Relaxed structures from a DFT study of the reaction O-H* + SiH3(NMe2) → O-SiH3* + HNMe2 (first ligand exchange) on α-cristobalite SiO2(101) with 4.9 single silanols per nm²

They can include metastable forms, forms that only their symmetry keeps from distorting, and reference structures, such as a clean host or a free molecule. Many lattices were held, and may come from another functional. Learned potentials proposed many of the starting structures, and made any amorphous part.

A slab (2 C, 25 H, 1 N, 64 O and 33 Si atoms), relaxed in r2SCAN+rVV10 with the first 40 atoms held:
125
Lattice="12.8567 0 0 -2.0524 12.6918 0 0 0 25" pbc="T T F"
H 7.08 2.814 6
H 3.353 5.987 6
H -0.375 9.16 6
H 8.755 12.333 6
H 1.73 0.184 6.474
H 10.859 3.357 6.474
H 7.132 6.53 6.474
H 3.405 9.703 6.474
O 5.86 1.102 7.332
O 2.133 4.275 7.332
O 11.262 7.448 7.332
O 7.535 10.621 7.332
Si 6.589 2.542 7.355
Si 2.862 5.715 7.355
Si -0.866 8.888 7.355
Si 8.264 12.061 7.355
Si 2.254 0.294 7.843
O 9.266 0.518 7.774
Si 11.383 3.467 7.843
O 5.539 3.691 7.774
Si 7.656 6.64 7.843
O 1.812 6.864 7.774
Si 3.929 9.813 7.843
O 10.942 10.037 7.774
O 0 2.816 7.898
O 9.129 5.989 7.898
O 5.402 9.162 7.898
O 1.675 12.335 7.898
Si 5.232 0.017 8.345
O 2.383 1.84 8.29
Si 1.505 3.19 8.345
O 11.512 5.013 8.29
Si 10.634 6.363 8.345
O 7.785 8.186 8.29
Si 6.907 9.536 8.345
O 4.058 11.358 8.29
O 7.806 2.577 8.414
O 4.078 5.75 8.414
O 0.351 8.923 8.414
O 9.48 12.096 8.414
Si 10.779 11.24 8.843
Si 9.107 1.718 8.857
O 10.409 2.675 8.867
Si 5.377 4.892 8.859
O 6.681 5.846 8.868
Si 1.649 8.067 8.854
O 2.955 9.018 8.869
O -0.772 12.192 8.869
O 5.276 0.648 9.826
O 1.539 3.834 9.824
O 10.634 6.994 9.833
O 6.941 10.152 9.836
O 10.559 10.659 10.331
O 8.933 1.139 10.358
O 5.173 4.333 10.363
O 1.42 7.518 10.357
O 0.084 2.154 11.215
Si 4.618 0.386 11.268
Si 0.868 3.571 11.262
O 9.205 5.339 11.291
Si 9.987 6.758 11.291
O 5.479 8.511 11.292
Si 6.29 9.915 11.289
O 1.808 11.647 11.253
O 3.577 1.58 11.582
O -0.152 4.771 11.611
O 8.98 7.969 11.65
O 5.281 11.137 11.605
Si 11.086 10.868 11.842
Si 9.413 1.347 11.894
Si 5.647 4.511 11.905
Si 1.926 7.69 11.886
O 3.396 7.054 12.05
O -0.308 10.215 12.029
O 10.89 0.741 12.146
O 7.121 3.895 12.118
O -1.625 12.43 12.229
O 9.509 2.912 12.273
O 5.746 6.067 12.334
O 2.047 9.241 12.339
O 5.774 0.42 12.399
Si 12.441 1.113 12.359
O 2.023 3.565 12.397
Si 8.66 4.282 12.402
O 11.173 6.776 12.393
Si 4.923 7.453 12.395
O 7.442 9.923 12.423
Si 1.218 10.634 12.374
Si 3.342 2.691 12.739
O 8.378 0.548 12.848
O 4.606 3.692 12.843
Si -0.378 5.897 12.755
O 0.897 6.889 12.848
Si 8.792 9.106 12.797
O 10.052 10.121 12.831
Si 5.051 12.253 12.758
O -0.159 1.784 13.825
O 1.373 11.386 13.804
O 8.804 4.922 13.886
O 5.133 8.059 13.888
H 5.015 9.007 14.029
H 0.769 1.794 14.107
O 2.996 1.917 14.135
H 3.291 0.995 14.182
H 9.7 5.09 14.204
O -0.706 5.188 14.183
O 4.8 11.493 14.178
H -0.416 4.275 14.297
O 8.712 8.477 14.284
H -0.991 9.052 14.411
H 8.009 7.844 14.459
H 3.882 11.526 14.472
H 0.832 10.982 14.579
H -1.749 11.302 14.962
H 0.42 8.366 15.237
C -0.464 8.996 15.367
N -0.062 10.348 15.795
C -1.228 11.236 15.922
H -1.137 8.521 16.092
H -0.906 12.24 16.211
H 10.911 10.866 16.666
H 2.209 9.537 16.782
Si 1.052 10.387 17.144
H 1.465 11.797 17.328
H 0.43 9.883 18.396

A slab (2 C, 25 H, 1 N, 64 O and 33 Si atoms), relaxed in r2SCAN+rVV10 with the first 40 atoms held:
125
Lattice="12.8567 0 0 -2.0524 12.6918 0 0 0 25" pbc="T T F"
H 7.08 2.814 6
H 3.353 5.987 6
H -0.375 9.16 6
H 8.755 12.333 6
H 1.73 0.184 6.474
H 10.859 3.357 6.474
H 7.132 6.53 6.474
H 3.405 9.703 6.474
O 5.86 1.102 7.332
O 2.133 4.275 7.332
O 11.262 7.448 7.332
O 7.535 10.621 7.332
Si 6.589 2.542 7.355
Si 2.862 5.715 7.355
Si -0.866 8.888 7.355
Si 8.264 12.061 7.355
Si 2.254 0.294 7.843
O 9.266 0.518 7.774
Si 11.383 3.467 7.843
O 5.539 3.691 7.774
Si 7.656 6.64 7.843
O 1.812 6.864 7.774
Si 3.929 9.813 7.843
O 10.942 10.037 7.774
O 0 2.816 7.898
O 9.129 5.989 7.898
O 5.402 9.162 7.898
O 1.675 12.335 7.898
Si 5.232 0.017 8.345
O 2.383 1.84 8.29
Si 1.505 3.19 8.345
O 11.512 5.013 8.29
Si 10.634 6.363 8.345
O 7.785 8.186 8.29
Si 6.907 9.536 8.345
O 4.058 11.358 8.29
O 7.806 2.577 8.414
O 4.078 5.75 8.414
O 0.351 8.923 8.414
O 9.48 12.096 8.414
Si 1.649 8.065 8.849
Si 10.777 11.241 8.838
Si 9.109 1.718 8.856
O 10.409 2.676 8.865
Si 5.378 4.893 8.856
O 6.682 5.848 8.866
O 2.953 9.02 8.868
O -0.771 12.189 8.87
O 5.236 0.627 9.843
O 1.544 3.845 9.815
O 10.656 7.007 9.825
O 6.953 10.168 9.83
O 1.429 7.478 10.337
O 10.535 10.66 10.324
O 8.95 1.131 10.354
O 5.192 4.33 10.359
O 0.188 2.107 11.224
Si 4.649 0.383 11.327
Si 0.917 3.553 11.265
O 9.285 5.319 11.281
Si 10.046 6.746 11.294
O 5.546 8.496 11.275
Si 6.341 9.906 11.296
O 1.85 11.639 11.365
O -0.148 4.711 11.63
O 3.618 1.566 11.707
O 9.029 7.939 11.677
O 5.325 11.104 11.665
Si 1.983 7.626 11.85
Si -1.729 10.836 11.808
Si 9.476 1.331 11.877
Si 5.717 4.51 11.885
O -0.274 10.153 11.919
O 3.465 7.009 11.972
O 10.958 0.717 12.091
O 7.191 3.882 12.06
O -1.564 12.383 12.244
O 9.583 2.894 12.258
O 5.837 6.067 12.309
O 2.094 9.176 12.298
O 5.859 0.438 12.401
Si 12.507 1.074 12.357
O 2.094 3.612 12.366
Si 8.726 4.259 12.38
O 11.248 6.776 12.379
Si 4.978 7.431 12.362
O 7.519 9.918 12.406
Si 1.231 10.541 12.381
O 8.454 0.538 12.847
Si 3.395 2.75 12.797
O 4.691 3.714 12.849
Si -0.331 5.863 12.754
O 0.981 6.809 12.826
Si 8.849 9.089 12.806
O 10.134 10.082 12.844
Si 5.114 12.254 12.783
O -0.133 1.741 13.828
O 8.848 4.893 13.868
O 5.142 8.039 13.859
O 1.262 11.082 13.881
H 4.912 8.962 14.019
H 0.776 1.721 14.168
O 2.988 2.159 14.249
H 9.74 5.024 14.215
O -0.689 5.194 14.195
O 4.865 11.493 14.201
O 8.761 8.491 14.307
H -0.34 4.313 14.37
H 8.03 7.895 14.503
H 0.42 8.634 14.53
H -1.296 10.296 14.469
H 3.5 1.444 14.672
H 4.189 11.863 14.779
H -1.085 8.083 15.305
N -0.763 10.187 15.332
H 3.993 0.021 15.408
C -0.261 8.803 15.363
Si 0.805 11.652 15.365
H -0.331 12.607 15.47
H 0.282 8.649 16.298
H 10.724 11.422 16.342
H 10.355 9.681 16.44
C 11.156 10.426 16.441
H 1.215 10.914 16.59
H -1.151 10.369 17.384

A slab (2 C, 25 H, 1 N, 64 O and 33 Si atoms), relaxed in r2SCAN+rVV10 with the first 40 atoms held:
125
Lattice="12.8567 0 0 -2.0524 12.6918 0 0 0 25" pbc="T T F"
H 7.08 2.814 6
H 3.353 5.987 6
H -0.375 9.16 6
H 8.755 12.333 6
H 1.73 0.184 6.474
H 10.859 3.357 6.474
H 7.132 6.53 6.474
H 3.405 9.703 6.474
O 5.86 1.102 7.332
O 2.133 4.275 7.332
O 11.262 7.448 7.332
O 7.535 10.621 7.332
Si 6.589 2.542 7.355
Si 2.862 5.715 7.355
Si -0.866 8.888 7.355
Si 8.264 12.061 7.355
Si 2.254 0.295 7.843
O 9.267 0.518 7.774
Si 11.383 3.467 7.843
O 5.539 3.691 7.774
Si 7.656 6.64 7.843
O 1.812 6.864 7.774
Si 3.929 9.813 7.843
O 10.941 10.037 7.774
O 0 2.816 7.898
O 9.129 5.989 7.898
O 5.402 9.162 7.898
O 1.675 12.335 7.898
Si 5.232 0.017 8.345
O 2.383 1.84 8.29
Si 1.505 3.19 8.345
O 11.512 5.013 8.29
Si 10.634 6.363 8.345
O 7.785 8.186 8.29
Si 6.907 9.536 8.345
O 4.058 11.358 8.29
O 7.806 2.577 8.414
O 4.078 5.75 8.414
O 0.351 8.923 8.414
O 9.481 12.096 8.414
Si 10.775 11.238 8.848
Si 9.107 1.72 8.854
O 10.409 2.677 8.864
Si 5.378 4.892 8.856
O 6.682 5.846 8.866
Si 1.65 8.067 8.855
O 2.956 9.018 8.867
O -0.773 12.188 8.868
O 5.278 0.632 9.834
O 1.536 3.826 9.827
O 10.671 7.005 9.822
O 6.929 10.166 9.83
O 10.519 10.663 10.334
O 8.928 1.157 10.357
O 5.179 4.332 10.361
O 1.444 7.517 10.363
O 0.107 2.123 11.226
O 9.201 5.319 11.2
O 5.473 8.495 11.242
O 1.757 11.662 11.247
Si 4.619 0.374 11.282
Si 0.876 3.55 11.268
Si 9.988 6.735 11.251
Si 6.263 9.913 11.273
O 3.601 1.593 11.588
O -0.155 4.746 11.613
O 8.962 7.933 11.59
O 5.251 11.121 11.617
Si 9.399 1.366 11.894
Si 5.647 4.525 11.902
Si 1.905 7.711 11.903
Si 11.038 10.835 11.854
O -0.35 10.188 11.988
O 10.873 0.758 12.142
O 7.128 3.93 12.133
O 3.38 7.103 12.134
O 9.512 2.932 12.284
O 5.746 6.087 12.309
O -1.678 12.391 12.269
O 5.764 0.381 12.421
Si 12.429 1.098 12.372
O 2.033 3.564 12.399
Si 8.675 4.308 12.361
O 11.14 6.737 12.388
Si 4.925 7.476 12.383
O 1.999 9.26 12.354
O 7.423 9.908 12.403
Si 1.159 10.649 12.365
Si 3.357 2.694 12.749
Si -0.395 5.877 12.748
Si 8.745 9.045 12.749
O 8.345 0.589 12.832
O 4.611 3.715 12.847
O 0.869 6.884 12.84
O 10.011 10.049 12.83
Si 5.056 12.238 12.784
O -0.178 1.793 13.829
O 8.897 5.043 13.805
O 5.107 8.189 13.843
O 1.261 11.415 13.784
H 0.739 1.761 14.143
O 3.022 1.928 14.149
H 3.317 1.007 14.207
H 9.796 4.984 14.162
O -0.733 5.162 14.175
H 8.676 7.36 14.214
H 6.01 8.207 14.191
O 8.454 8.3 14.169
H 4.794 10.568 14.223
O 4.924 11.524 14.23
H -0.406 4.263 14.301
H -0.96 8.537 14.641
H 1.072 10.844 14.602
H 1.571 8.119 15.074
H 2.814 9.274 15.583
H -1.668 10.588 15.781
C 1.846 8.836 15.851
Si -0.839 9.365 15.859
N 0.831 9.892 15.948
H 1.965 8.295 16.801
H 2.126 11.317 16.795
C 1.156 10.855 17.006
H 0.401 11.644 17.04
H -1.237 8.568 17.051
H 1.21 10.379 17.994

A slab (2 C, 25 H, 1 N, 64 O and 33 Si atoms), relaxed in r2SCAN+rVV10 with the first 40 atoms held:
125
Lattice="12.8567 0 0 -2.0524 12.6918 0 0 0 25" pbc="T T F"
H 7.08 2.814 6
H 3.353 5.987 6
H -0.375 9.16 6
H 8.755 12.333 6
H 1.73 0.184 6.474
H 10.859 3.357 6.474
H 7.132 6.53 6.474
H 3.405 9.703 6.474
O 5.86 1.102 7.332
O 2.133 4.275 7.332
O 11.262 7.448 7.332
O 7.535 10.621 7.332
Si 6.589 2.542 7.355
Si 2.862 5.715 7.355
Si -0.866 8.888 7.355
Si 8.264 12.061 7.355
Si 2.254 0.295 7.843
O 9.267 0.518 7.774
Si 11.383 3.467 7.843
O 5.539 3.691 7.774
Si 7.656 6.64 7.843
O 1.812 6.864 7.774
Si 3.929 9.813 7.843
O 10.941 10.037 7.774
O 0 2.816 7.898
O 9.129 5.989 7.898
O 5.402 9.162 7.898
O 1.675 12.335 7.898
Si 5.232 0.017 8.345
O 2.383 1.84 8.29
Si 1.505 3.19 8.345
O 11.512 5.013 8.29
Si 10.634 6.363 8.345
O 7.785 8.186 8.29
Si 6.907 9.536 8.345
O 4.058 11.358 8.29
O 7.806 2.577 8.414
O 4.078 5.75 8.414
O 0.351 8.923 8.414
O 9.481 12.096 8.414
Si 9.106 1.721 8.851
O 10.409 2.676 8.864
Si 5.378 4.891 8.852
O 6.679 5.849 8.865
Si 1.651 8.065 8.853
O 2.954 9.02 8.867
Si 10.782 11.238 8.853
O -0.774 12.196 8.866
O 5.253 0.667 9.817
O 1.525 3.833 9.825
O 10.662 7.014 9.819
O 6.894 10.163 9.836
O 5.189 4.295 10.342
O 1.447 7.485 10.348
O 8.92 1.153 10.351
O 10.602 10.661 10.353
O 9.163 5.373 11.213
Si 9.967 6.779 11.248
O 1.738 11.693 11.227
Si 4.575 0.421 11.254
O 0.066 2.182 11.254
Si 0.852 3.599 11.266
O 5.441 8.555 11.327
Si 6.236 9.967 11.299
O 3.545 1.628 11.572
O -0.166 4.81 11.591
O 8.957 7.996 11.57
O 5.248 11.199 11.632
Si 9.392 1.396 11.881
Si 5.654 4.524 11.878
Si 1.922 7.697 11.883
Si 11.072 10.878 11.89
O 10.855 0.771 12.147
O 7.129 3.922 12.146
O 3.381 7.06 12.126
O 9.529 2.967 12.236
O 5.769 6.094 12.22
O 2.056 9.264 12.246
O -0.312 10.281 12.157
O -1.68 12.447 12.259
O 5.722 0.452 12.387
Si 12.404 1.135 12.383
O 2.009 3.618 12.399
Si 8.672 4.329 12.361
O 11.117 6.785 12.387
Si 4.92 7.458 12.409
O 7.426 9.983 12.402
Si 1.242 10.651 12.373
Si 3.329 2.741 12.732
Si -0.412 5.93 12.738
Si 8.74 9.103 12.734
O 8.33 0.65 12.84
O 4.602 3.736 12.826
O 0.852 6.933 12.832
O 10.018 10.091 12.833
Si 5.013 12.325 12.787
O 8.91 5.027 13.819
O 1.502 11.336 13.832
O -0.224 1.795 13.861
O 5.078 8.027 13.918
O 2.983 2 14.144
H 9.824 4.995 14.141
O 8.425 8.358 14.15
H 0.694 1.777 14.173
O -0.771 5.202 14.153
H 8.703 7.437 14.236
H 5.975 8.232 14.211
H 2.407 11.267 14.172
O 4.736 11.677 14.231
H 3.36 1.121 14.279
H -0.377 4.338 14.321
H 8.636 11.859 14.594
H 5.48 11.732 14.919
H 9.75 1.312 15.34
Si 8.049 12.619 15.716
H 7.337 9.886 15.757
N 6.561 11.804 16.174
H 5.721 9.898 16.488
C 6.705 10.379 16.499
H 7.671 0.857 16.888
H 9.008 12.647 16.855
H 4.746 12.041 17.212
C 5.74 12.5 17.17
H 7.153 10.227 17.491
H 6.182 12.452 18.175

A slab (2 C, 25 H, 1 N, 64 O and 33 Si atoms), relaxed in r2SCAN+rVV10 with the first 40 atoms held:
125
Lattice="12.8567 0 0 -2.0524 12.6918 0 0 0 25" pbc="T T F"
H 7.08 2.814 6
H 3.353 5.987 6
H -0.375 9.16 6
H 8.755 12.333 6
H 1.73 0.184 6.474
H 10.859 3.357 6.474
H 7.132 6.53 6.474
H 3.405 9.703 6.474
O 5.86 1.102 7.332
O 2.133 4.275 7.332
O 11.262 7.448 7.332
O 7.535 10.621 7.332
Si 6.589 2.542 7.355
Si 2.862 5.715 7.355
Si -0.866 8.888 7.355
Si 8.264 12.061 7.355
Si 2.254 0.295 7.843
O 9.267 0.518 7.774
Si 11.383 3.467 7.843
O 5.539 3.691 7.774
Si 7.656 6.64 7.843
O 1.812 6.864 7.774
Si 3.929 9.813 7.843
O 10.941 10.037 7.774
O 0 2.816 7.898
O 9.129 5.989 7.898
O 5.402 9.162 7.898
O 1.675 12.335 7.898
Si 5.232 0.017 8.345
O 2.383 1.84 8.29
Si 1.505 3.19 8.345
O 11.512 5.013 8.29
Si 10.634 6.363 8.345
O 7.785 8.186 8.29
Si 6.907 9.536 8.345
O 4.058 11.358 8.29
O 7.806 2.577 8.414
O 4.078 5.75 8.414
O 0.351 8.923 8.414
O 9.481 12.096 8.414
Si 10.776 11.239 8.849
Si 9.106 1.721 8.854
O 10.409 2.677 8.865
Si 5.373 4.891 8.852
O 6.683 5.84 8.868
Si 1.652 8.068 8.852
O 2.957 9.02 8.866
O -0.773 12.188 8.867
O 5.293 0.636 9.831
O 1.535 3.827 9.827
O 10.677 6.971 9.839
O 6.938 10.163 9.831
O 5.126 4.325 10.346
O 10.525 10.667 10.337
O 8.922 1.167 10.361
O 1.461 7.514 10.358
O 0.114 2.121 11.221
O 5.535 8.448 11.24
O 1.772 11.654 11.223
Si 4.635 0.362 11.275
Si 0.888 3.545 11.273
O 9.205 5.317 11.265
Si 10.031 6.714 11.29
Si 6.291 9.884 11.279
O 3.613 1.573 11.588
O -0.137 4.738 11.638
O 9.017 7.926 11.621
O 5.254 11.068 11.633
Si 9.398 1.345 11.899
Si 5.635 4.482 11.873
Si 1.939 7.717 11.892
Si 11.059 10.841 11.853
O 7.111 3.84 12.007
O -0.33 10.186 11.975
O 10.879 0.749 12.122
O 3.414 7.099 12.115
O 9.485 2.903 12.344
Si 8.627 4.269 12.35
O 5.767 6.035 12.308
O 2.038 9.268 12.333
Si 1.18 10.645 12.347
O -1.66 12.397 12.27
O 5.78 0.352 12.415
Si 12.432 1.096 12.365
O 2.052 3.543 12.396
O 11.179 6.696 12.426
Si 4.964 7.436 12.377
O 7.454 9.895 12.404
O 8.359 0.54 12.832
Si 3.364 2.666 12.754
Si -0.331 5.867 12.79
O 0.901 6.914 12.833
Si 8.782 9.048 12.764
O 10.039 10.063 12.841
Si 5.062 12.198 12.786
O 4.625 3.68 12.853
O -0.211 1.798 13.823
O 8.755 5.042 13.787
O 5.15 8.144 13.839
O 1.277 11.413 13.766
H 0.703 1.806 14.148
O 3.033 1.894 14.15
H 3.293 0.96 14.184
H 6.057 8.18 14.174
O 8.489 8.318 14.192
H 4.79 10.545 14.24
O 4.922 11.5 14.24
H -0.545 4.223 14.276
O -0.463 5.183 14.251
H 8.789 7.402 14.264
H 8.699 4.51 14.585
H 1.072 10.836 14.575
H -0.997 8.488 14.672
H 1.528 8.071 15.07
H 2.791 9.234 15.509
C 1.83 8.809 15.817
H -1.678 10.574 15.77
Si -0.851 9.35 15.864
N 0.822 9.873 15.916
H 2.145 11.288 16.737
H 1.974 8.295 16.777
C 1.168 10.844 16.959
H 0.427 11.646 16.987
H -1.231 8.588 17.086
H 1.221 10.38 17.954

A slab (2 C, 25 H, 1 N, 64 O and 33 Si atoms), relaxed in r2SCAN+rVV10 with the first 40 atoms held:
125
Lattice="12.8567 0 0 -2.0524 12.6918 0 0 0 25" pbc="T T F"
H 7.08 2.814 6
H 3.353 5.987 6
H -0.375 9.16 6
H 8.755 12.333 6
H 1.73 0.184 6.474
H 10.859 3.357 6.474
H 7.132 6.53 6.474
H 3.405 9.703 6.474
O 5.86 1.102 7.332
O 2.133 4.275 7.332
O 11.262 7.448 7.332
O 7.535 10.621 7.332
Si 6.589 2.542 7.355
Si 2.862 5.715 7.355
Si -0.866 8.888 7.355
Si 8.264 12.061 7.355
Si 2.254 0.294 7.843
O 9.266 0.518 7.774
Si 11.383 3.467 7.843
O 5.539 3.691 7.774
Si 7.656 6.64 7.843
O 1.812 6.864 7.774
Si 3.929 9.813 7.843
O 10.942 10.037 7.774
O 0 2.816 7.898
O 9.129 5.989 7.898
O 5.402 9.162 7.898
O 1.675 12.335 7.898
Si 5.232 0.017 8.345
O 2.383 1.84 8.29
Si 1.505 3.19 8.345
O 11.512 5.013 8.29
Si 10.634 6.363 8.345
O 7.785 8.186 8.29
Si 6.907 9.536 8.345
O 4.058 11.358 8.29
O 7.806 2.577 8.414
O 4.078 5.75 8.414
O 0.351 8.923 8.414
O 9.48 12.096 8.414
Si 10.775 11.238 8.849
Si 9.108 1.721 8.853
O 10.41 2.677 8.865
Si 5.378 4.891 8.856
O 6.681 5.847 8.866
Si 1.65 8.067 8.855
O 2.956 9.019 8.868
O -0.773 12.188 8.869
O 5.278 0.638 9.831
O 1.537 3.83 9.825
O 10.672 7.009 9.82
O 6.908 10.163 9.834
O 10.524 10.663 10.336
O 8.938 1.157 10.357
O 5.181 4.317 10.355
O 1.445 7.512 10.36
O 0.115 2.126 11.227
O 9.184 5.339 11.193
Si 9.98 6.749 11.247
O 1.758 11.668 11.243
Si 4.614 0.383 11.276
Si 0.877 3.556 11.266
O 5.463 8.518 11.292
Si 6.257 9.933 11.292
O 3.592 1.6 11.582
O -0.161 4.748 11.609
O 8.964 7.954 11.58
O 5.257 11.151 11.642
Si 9.413 1.384 11.89
Si 5.651 4.522 11.894
Si 1.909 7.703 11.901
Si 11.046 10.837 11.856
O -0.342 10.191 11.996
O 7.131 3.923 12.132
O 3.377 7.082 12.133
O 10.882 0.769 12.151
O 9.531 2.954 12.263
O 5.752 6.086 12.28
O 2.01 9.256 12.34
O -1.671 12.393 12.269
O 5.755 0.396 12.419
Si 12.44 1.102 12.376
O 2.033 3.578 12.398
Si 8.675 4.318 12.353
O 11.13 6.741 12.387
Si 4.918 7.465 12.404
O 7.436 9.935 12.401
Si 1.171 10.646 12.358
Si 3.355 2.704 12.743
Si -0.403 5.88 12.74
Si 8.747 9.058 12.748
O 8.353 0.626 12.835
O 4.614 3.716 12.842
O 0.855 6.892 12.833
O 10.025 10.051 12.84
Si 5.062 12.283 12.796
O -0.156 1.79 13.834
O 8.898 5.048 13.8
O 1.301 11.399 13.783
O 5.068 8.112 13.889
H 0.768 1.777 14.129
O 3.012 1.938 14.142
H 9.801 4.997 14.149
H 3.332 1.027 14.214
O -0.747 5.175 14.17
H 8.645 7.36 14.199
H 5.966 8.291 14.198
O 8.454 8.307 14.162
H -0.39 4.291 14.321
O 4.976 11.634 14.274
H 4.372 10.896 14.404
H 1.114 10.819 14.597
H -0.245 8.427 14.74
H 2.247 7.91 15.105
H -1.209 9.87 15.095
C -0.482 9.164 15.51
N 0.739 9.88 15.906
Si 2.165 8.902 16.193
H 3.321 9.83 16.19
H -0.954 8.648 16.358
H -0.264 11.63 16.506
C 0.462 10.914 16.908
H 1.379 11.458 17.149
H 2.11 8.214 17.512
H 0.049 10.493 17.835

A slab (16 H, 64 O and 32 Si atoms), relaxed in r2SCAN+rVV10 with the first 40 atoms held:
112
Lattice="12.8567 0 0 -2.0524 12.6918 0 0 0 25" pbc="T T F"
H 7.08 2.814 6
H 3.353 5.987 6
H -0.375 9.16 6
H 8.755 12.333 6
H 1.73 0.184 6.474
H 10.859 3.357 6.474
H 7.132 6.53 6.474
H 3.405 9.703 6.474
O 5.86 1.102 7.332
O 2.133 4.275 7.332
O 11.262 7.448 7.332
O 7.535 10.621 7.332
Si 6.589 2.542 7.355
Si 2.862 5.715 7.355
Si -0.866 8.888 7.355
Si 8.264 12.061 7.355
Si 2.254 0.294 7.843
O 9.266 0.518 7.774
Si 11.383 3.467 7.843
O 5.539 3.691 7.774
Si 7.656 6.64 7.843
O 1.812 6.864 7.774
Si 3.929 9.813 7.843
O 10.942 10.037 7.774
O 0 2.816 7.898
O 9.129 5.989 7.898
O 5.402 9.162 7.898
O 1.675 12.335 7.898
Si 5.232 0.017 8.345
O 2.383 1.84 8.29
Si 1.505 3.19 8.345
O 11.512 5.013 8.29
Si 10.634 6.363 8.345
O 7.785 8.186 8.29
Si 6.907 9.536 8.345
O 4.058 11.358 8.29
O 7.806 2.577 8.414
O 4.078 5.75 8.414
O 0.351 8.923 8.414
O 9.48 12.096 8.414
Si 10.779 11.24 8.847
Si 9.107 1.719 8.855
O 10.409 2.674 8.865
Si 5.377 4.893 8.856
O 6.681 5.848 8.867
Si 1.648 8.065 8.852
O 2.953 9.02 8.869
O -0.77 12.191 8.868
O 5.261 0.632 9.839
O 1.545 3.844 9.817
O 10.639 7.003 9.827
O 6.947 10.16 9.83
O 1.422 7.5 10.348
O 10.568 10.668 10.341
O 8.928 1.136 10.351
O 5.176 4.33 10.357
O 0.118 2.142 11.201
Si 4.626 0.398 11.297
Si 0.874 3.574 11.252
O 9.209 5.349 11.277
Si 9.993 6.767 11.287
O 5.462 8.531 11.271
Si 6.291 9.924 11.279
O 1.798 11.667 11.319
O 3.599 1.599 11.626
O -0.163 4.759 11.595
O 8.987 7.978 11.644
O 5.291 11.157 11.589
Si 9.428 1.356 11.879
Si 5.668 4.529 11.891
Si 1.931 7.655 11.876
Si 11.076 10.868 11.861
O 3.408 7.036 12.034
O -0.317 10.205 12.047
O 10.905 0.745 12.11
O 7.136 3.898 12.099
O 9.529 2.921 12.247
O -1.616 12.43 12.249
O 5.779 6.089 12.296
O 2.048 9.214 12.316
O 5.788 0.418 12.424
Si 12.452 1.116 12.35
O 2.033 3.596 12.381
Si 8.675 4.288 12.389
O 11.181 6.775 12.384
Si 4.932 7.46 12.374
O 7.436 9.921 12.416
Si 1.213 10.593 12.371
Si -0.383 5.879 12.75
O 8.396 0.564 12.842
Si 3.354 2.742 12.75
O 4.623 3.735 12.843
O 0.906 6.858 12.839
Si 8.785 9.103 12.802
O 10.04 10.124 12.841
Si 5.078 12.259 12.755
O -0.181 1.822 13.804
O 1.399 11.3 13.843
O 8.81 4.917 13.875
O 5.139 8.063 13.867
H 5.043 9.012 14.014
H 0.729 1.807 14.137
O 2.989 2.03 14.174
H 9.7 5.091 14.21
O -0.721 5.156 14.165
O 4.866 11.469 14.167
H -0.447 4.237 14.272
O 8.681 8.465 14.28
H 3.412 1.183 14.35
H 7.951 7.862 14.455
H 1.011 10.828 14.586
H 3.995 11.573 14.561

A slab (18 H, 64 O and 33 Si atoms), relaxed in r2SCAN+rVV10 with the first 40 atoms held:
115
Lattice="12.8567 0 0 -2.0524 12.6918 0 0 0 25" pbc="T T F"
H 7.08 2.814 6
H 3.353 5.987 6
H -0.375 9.16 6
H 8.755 12.333 6
H 1.73 0.184 6.474
H 10.859 3.357 6.474
H 7.132 6.53 6.474
H 3.405 9.703 6.474
O 5.86 1.102 7.332
O 2.133 4.275 7.332
O 11.262 7.448 7.332
O 7.535 10.621 7.332
Si 6.589 2.542 7.355
Si 2.862 5.715 7.355
Si -0.866 8.888 7.355
Si 8.264 12.061 7.355
Si 2.254 0.295 7.843
O 9.267 0.518 7.774
Si 11.383 3.467 7.843
O 5.539 3.691 7.774
Si 7.656 6.64 7.843
O 1.812 6.864 7.774
Si 3.929 9.813 7.843
O 10.941 10.037 7.774
O 0 2.816 7.898
O 9.129 5.989 7.898
O 5.402 9.162 7.898
O 1.675 12.335 7.898
Si 5.232 0.017 8.345
O 2.383 1.84 8.29
Si 1.505 3.19 8.345
O 11.512 5.013 8.29
Si 10.634 6.363 8.345
O 7.785 8.186 8.29
Si 6.907 9.536 8.345
O 4.058 11.358 8.29
O 7.806 2.577 8.414
O 4.078 5.75 8.414
O 0.351 8.923 8.414
O 9.481 12.096 8.414
Si 10.775 11.238 8.85
Si 9.107 1.72 8.854
O 10.409 2.676 8.864
Si 5.38 4.894 8.852
O 6.682 5.849 8.865
Si 1.651 8.066 8.854
O 2.954 9.021 8.866
O -0.772 12.187 8.868
O 5.24 0.626 9.844
O 1.533 3.826 9.826
O 10.67 7.011 9.819
O 6.936 10.181 9.82
O 10.526 10.664 10.338
O 8.925 1.153 10.355
O 5.192 4.329 10.355
O 1.458 7.494 10.355
O 0.111 2.122 11.231
O 9.218 5.324 11.207
O 5.456 8.522 11.214
Si 4.599 0.397 11.308
Si 0.865 3.556 11.264
Si 9.993 6.747 11.253
Si 6.257 9.931 11.256
O 1.733 11.686 11.306
O -0.172 4.749 11.599
O 8.961 7.94 11.588
O 5.249 11.145 11.589
O 3.604 1.625 11.651
Si 9.404 1.361 11.89
Si 5.678 4.553 11.885
Si 1.924 7.686 11.895
Si 11.034 10.832 11.864
O -0.354 10.182 12.007
O 10.877 0.747 12.131
O 7.147 3.938 12.132
O 3.405 7.091 12.132
O 9.524 2.926 12.278
O 5.794 6.12 12.263
O 2.022 9.246 12.308
O -1.674 12.388 12.278
O 5.763 0.399 12.433
Si 12.43 1.094 12.374
O 2.021 3.592 12.395
Si 8.697 4.308 12.365
O 11.15 6.759 12.384
Si 4.947 7.491 12.365
O 7.414 9.928 12.386
Si 1.158 10.609 12.372
Si -0.395 5.88 12.741
Si 8.726 9.053 12.744
O 8.349 0.585 12.832
Si 3.364 2.773 12.771
O 4.627 3.778 12.84
O 0.883 6.869 12.829
O 10.002 10.046 12.835
Si 5.053 12.243 12.77
O -0.193 1.792 13.83
O 8.923 5.029 13.813
O 5.163 8.204 13.817
O 1.244 11.264 13.837
H 0.708 1.739 14.182
O 3.016 2.126 14.224
H 9.825 4.977 14.162
O -0.753 5.159 14.158
H 6.068 8.177 14.163
O 8.375 8.313 14.151
H 4.934 10.547 14.224
O 4.859 11.509 14.2
H -0.398 4.274 14.304
H 8.687 7.405 14.259
H 3.672 1.565 14.653
Si 1.727 11.327 15.396
H 2.37 12.646 15.626
H 2.677 10.24 15.707
H 0.532 11.226 16.263
